Relaxed surfaces of Cu2ZnSiTe2Se2 (C2)

Miller indices refer to the conventional cell with roughly a = 12.9 Å, b = 5.8 Å, c = 5.8 Å, beta = 116.0°. A slab's termination, or an adsorbate's site, needn't be the most stable one. Unless it was free, the lattice is the bulk crystal's, which may come from another functional.

A (100) slab (6 Cu, 6 Se, 3 Si, 6 Te and 3 Zn atoms), relaxed in r2SCAN:
24
Lattice="5.7355 0 0 0 5.7601 0 0 0 31.5066" pbc="T T F"
Cu 0.123 0.091 8.286
Te 4.055 4.291 8.378
Se 1.738 1.588 8.613
Zn 5.701 2.823 9.944
Si 2.856 0.117 10.011
Se 4.247 1.363 11.412
Te 1.457 4.389 11.53
Cu 2.988 2.836 12.851
Cu 5.529 5.739 12.901
Te 1.313 1.504 14.248
Se 4.293 4.25 14.328
Si 5.656 3.004 15.753
Zn 2.788 5.648 15.753
Se 1.284 4.25 17.179
Te 4.263 1.504 17.259
Cu 0.047 5.739 18.606
Cu 2.588 2.836 18.655
Te 4.119 4.389 19.977
Se 1.329 1.363 20.095
Si 2.72 0.117 21.496
Zn 5.61 2.823 21.562
Se 3.839 1.588 22.894
Te 1.521 4.291 23.128
Cu 5.453 0.091 23.221

A (100) slab (6 Cu, 6 Se, 3 Si, 6 Te and 3 Zn atoms), relaxed in r2SCAN with the first 12 atoms held:
24
Lattice="5.7355 0 0 0 5.7601 0 0 0 30.1506" pbc="T T F"
Se 1.435 4.28 11.428
Te 4.427 1.522 11.519
Cu 2.747 2.873 12.881
Cu 0.2 5.753 12.886
Te 4.255 4.402 14.247
Se 1.513 1.4 14.339
Si 2.868 0.142 15.759
Zn 0 2.795 15.759
Se 4.223 1.4 17.178
Te 1.48 4.402 17.27
Cu 2.988 2.873 18.637
Cu 5.535 5.753 18.631
Te 2.195 1.883 8.104
Se 5.05 4.927 8.239
Cu 5.682 1.219 9.26
Cu 3.974 3.127 9.451
Si 0.55 3.408 9.463
Zn 2.905 0.005 10.07
Te 1.306 1.524 19.968
Se 4.295 4.285 20.06
Si 5.672 3.038 21.529
Zn 2.8 5.707 21.58
Se 1.246 4.292 22.864
Te 4.295 1.584 23.038

A (101) slab (10 Cu, 10 Se, 5 Si, 10 Te and 5 Zn atoms), relaxed in r2SCAN:
40
Lattice="5.7601 0 0 0 16.1317 0 0 0 22.6632" pbc="T T F"
Te 1.469 11.853 6.739
Se 1.258 3.935 6.952
Te 1.51 0.016 7.154
Se 1.575 7.708 7.33
Cu 0.524 9.766 7.729
Zn 0.328 13.849 7.79
Cu 0.211 2.055 7.908
Si 0.674 5.767 8.075
Cu 2.485 12.126 9.049
Cu 2.403 4.055 9.064
Te 4.323 10.205 9.246
Se 4.059 14.08 9.201
Si 2.935 16.13 9.21
Se 4.066 2.049 9.275
Te 4.33 5.839 9.417
Zn 2.799 8.114 9.45
Cu 5.602 13.918 11.015
Se 1.304 11.992 11.203
Te 1.36 15.981 11.241
Zn 5.502 1.989 11.332
Si 0.006 10.054 11.332
Te 1.36 4.128 11.422
Se 1.304 8.116 11.461
Cu 5.602 6.191 11.648
Zn 2.799 11.995 13.214
Te 4.33 14.269 13.246
Se 4.066 1.928 13.388
Te 4.323 9.904 13.417
Si 2.935 3.979 13.453
Se 4.059 6.029 13.462
Cu 2.485 7.983 13.614
Cu 2.403 16.054 13.599
Si 0.674 14.341 14.589
Cu 0.211 1.922 14.755
Zn 0.328 6.26 14.873
Cu 0.524 10.343 14.934
Se 1.575 12.401 15.333
Te 1.51 3.961 15.509
Se 1.258 0.042 15.712
Te 1.469 8.255 15.924

A (30-1) slab (12 Cu, 12 Se, 6 Si, 12 Te and 6 Zn atoms), relaxed in r2SCAN with the first 16 atoms held:
48
Lattice="5.7601 0 0 0 16.3569 0 0 0 24.5715" pbc="T T F"
Cu 5.753 6.24 11.163
Se 4.28 12.291 11.223
Te 4.402 16.347 11.179
Si 0.142 2.039 11.278
Se 4.28 8.144 11.332
Zn 5.676 10.218 11.278
Te 4.402 4.089 11.376
Cu 5.753 14.195 11.392
Se 1.4 2.074 13.24
Te 1.522 6.129 13.195
Cu 2.873 12.38 13.179
Zn 2.795 0 13.294
Si 3.022 8.178 13.294
Se 1.4 14.283 13.348
Cu 2.873 3.977 13.409
Te 1.522 10.228 13.393
Se 4.292 0.127 6.855
Te 4.474 8.235 6.861
Te 4.284 4.195 7.194
Se 4.187 12.343 7.322
Cu 5.409 10.384 7.753
Zn 5.24 14.541 7.752
Cu 5.248 1.962 7.902
Si 5.178 6.313 8.233
Cu 3.184 0.027 8.928
Cu 3.275 7.905 9.099
Se 1.472 6.187 9.239
Te 1.641 10.099 9.197
Se 1.392 1.892 9.348
Zn 2.723 3.925 9.274
Si 2.997 12.259 9.262
Te 1.58 14.358 9.364
Se 4.272 8.326 15.224
Te 4.46 12.216 15.208
Se 4.352 4.03 15.333
Zn 5.604 6.293 15.297
Si 0.117 14.315 15.309
Te 4.521 0.119 15.374
Cu 0.395 2.312 15.472
Cu 0.304 10.19 15.643
Si 2.298 3.905 16.338
Cu 2.368 8.256 16.67
Zn 2.36 12.033 16.819
Cu 2.529 16.19 16.818
Se 1.307 14.232 17.25
Te 1.404 6.022 17.377
Te 1.594 1.983 17.711
Se 1.412 10.09 17.716

A (210) slab (12 Cu, 12 Se, 6 Si, 12 Te and 6 Zn atoms), relaxed in r2SCAN with the first 16 atoms held:
48
Lattice="5.7355 0 0 0.1594 16.2786 0 0 0 24.6041" pbc="T T F"
Se 4.223 4.064 11.219
Zn 5.735 6.055 11.2
Se 4.46 16.248 11.244
Cu 5.535 2.042 11.252
Te 4.255 8.26 11.265
Cu 0.2 10.177 11.256
Te 4.427 12.225 11.37
Si 5.815 14.355 11.36
Zn 2.947 16.232 13.234
Te 1.308 2.158 13.3
Cu 2.988 4.076 13.291
Se 1.513 10.147 13.279
Cu 2.747 12.219 13.287
Se 1.435 14.242 13.253
Te 1.48 6.124 13.404
Si 2.868 8.253 13.395
Se 4.289 16.202 6.848
Te 4.422 8.222 6.985
Te 4.086 4.131 7.131
Se 4.376 12.132 7.208
Zn 5.208 1.805 7.717
Cu 5.471 6.104 7.82
Cu 5.191 14.29 7.756
Si 5.398 10.263 7.904
Cu 3.239 0.005 9.037
Cu 2.911 8.142 9.086
Se 1.506 10.153 9.207
Zn 2.903 12.283 9.222
Te 1.484 14.454 9.244
Si 2.838 4.167 9.31
Se 1.56 6.127 9.265
Te 1.532 1.991 9.352
Se 4.373 4.092 15.287
Se 4.205 8.048 15.268
Zn 5.676 9.993 15.287
Te 4.284 12.375 15.341
Si 5.652 2.154 15.43
Te 4.495 16.238 15.427
Cu 0.112 6.067 15.588
Cu 0.455 14.185 15.554
Si 2.116 12.593 16.567
Cu 2.277 0.115 16.827
Zn 2.395 4.258 16.776
Cu 2.407 8.277 16.791
Se 1.179 2.153 17.319
Te 1.282 10.406 17.508
Se 1.525 14.423 17.709
Te 1.303 6.288 17.816
